Relaxed surfaces of Ba2YTaO6 (I4/m)

Miller indices refer to the conventional cell with roughly a = 6.0 Å, c = 8.6 Å. A slab's termination, or an adsorbate's site, needn't be the most stable one. Unless it was free, the lattice is the bulk crystal's, which may come from another functional.

A (100) slab (6 Ba, 18 O, 3 Ta and 3 Y atoms), relaxed in r2SCAN with the first 14 atoms held:
30
Lattice="5.9645 0 0 0 8.4817 0 0 0 24.6128" pbc="T T F"
O 4.406 4.241 10.572
O 1.734 0 10.748
O 1.248 4.241 10.882
O 4.54 0 11.058
Ta 2.982 0 12.306
O 2.982 1.998 12.306
Ba 0 2.12 12.306
Y 2.982 4.241 12.306
Ba 0 6.361 12.306
O 2.982 6.484 12.306
O 1.424 0 13.555
O 4.716 4.241 13.731
O 4.231 0 13.865
O 1.558 4.241 14.04
O 1.603 4.241 8.205
O 3.9 0 8.264
Y 5.712 0 9.237
O 5.825 2.292 9.246
O 5.825 6.19 9.246
Ba 2.979 2.096 9.285
Ba 2.979 6.385 9.285
Ta 0.179 4.241 9.383
Ta 5.785 4.241 15.23
Ba 2.985 2.096 15.328
Ba 2.985 6.385 15.328
Y 0.253 0 15.376
O 0.14 2.292 15.367
O 0.14 6.19 15.367
O 2.065 0 16.348
O 4.362 4.241 16.408

A (100) slab with H2O added as an adsorbate (6 Ba, 2 H, 19 O, 3 Ta and 3 Y atoms), relaxed in r2SCAN with the first 18 atoms held:
33
Lattice="5.9645 0 0 0 8.4817 0 0 0 24.6128" pbc="T T F"
O 3.9 0 7.014
O 1.603 4.241 6.955
Y 5.712 0 7.987
Ba 2.979 2.096 8.035
O 5.825 2.292 7.996
O 5.825 6.19 7.996
Ba 2.979 6.385 8.035
Ta 0.179 4.241 8.133
O 4.406 4.241 9.322
O 1.734 0 9.498
O 1.248 4.241 9.632
O 4.54 0 9.808
Ta 2.982 0 11.056
O 2.982 1.998 11.056
Ba 0 2.12 11.056
Y 2.982 4.241 11.056
Ba 0 6.361 11.056
O 2.982 6.484 11.056
O 1.368 0 12.253
O 4.762 4.241 12.41
O 4.232 0 12.634
O 1.55 4.242 12.801
Ba 2.959 2.061 14.012
O 0.032 2.271 14.02
Ta 5.836 4.242 13.956
O 0.031 6.212 14.02
Ba 2.96 6.422 14.012
Y 0.203 0 14.086
O 2.021 0.001 15.076
O 4.322 4.241 15.149
O 1.886 4.242 15.636
H 2.989 4.242 15.564
H 1.651 4.238 16.568

A (100) slab with H2O added as an adsorbate (6 Ba, 2 H, 19 O, 3 Ta and 3 Y atoms), relaxed in r2SCAN with the first 18 atoms held:
33
Lattice="5.9645 0 0 0 8.4817 0 0 0 24.6128" pbc="T T F"
O 3.9 0 7.014
O 1.603 4.241 6.955
Y 5.712 0 7.987
Ba 2.979 2.096 8.035
O 5.825 2.292 7.996
O 5.825 6.19 7.996
Ba 2.979 6.385 8.035
Ta 0.179 4.241 8.133
O 4.406 4.241 9.322
O 1.734 0 9.498
O 1.248 4.241 9.632
O 4.54 0 9.808
Ta 2.982 0 11.056
O 2.982 1.998 11.056
Ba 0 2.12 11.056
Y 2.982 4.241 11.056
Ba 0 6.361 11.056
O 2.982 6.484 11.056
O 1.359 8.47 12.228
O 4.806 4.253 12.331
O 4.213 8.472 12.655
O 1.693 4.242 12.944
O 0.056 2.259 13.936
Ta 5.843 4.238 13.896
O 0.065 6.212 13.969
Ba 3.015 6.398 14.043
Y 0.223 8.479 14.046
Ba 2.975 2.114 14.151
O 2.016 8.452 15.103
O 4.449 4.225 15.159
O 0.989 4.072 16.069
H 0.033 4.026 16.303
H 1.314 4.871 16.498
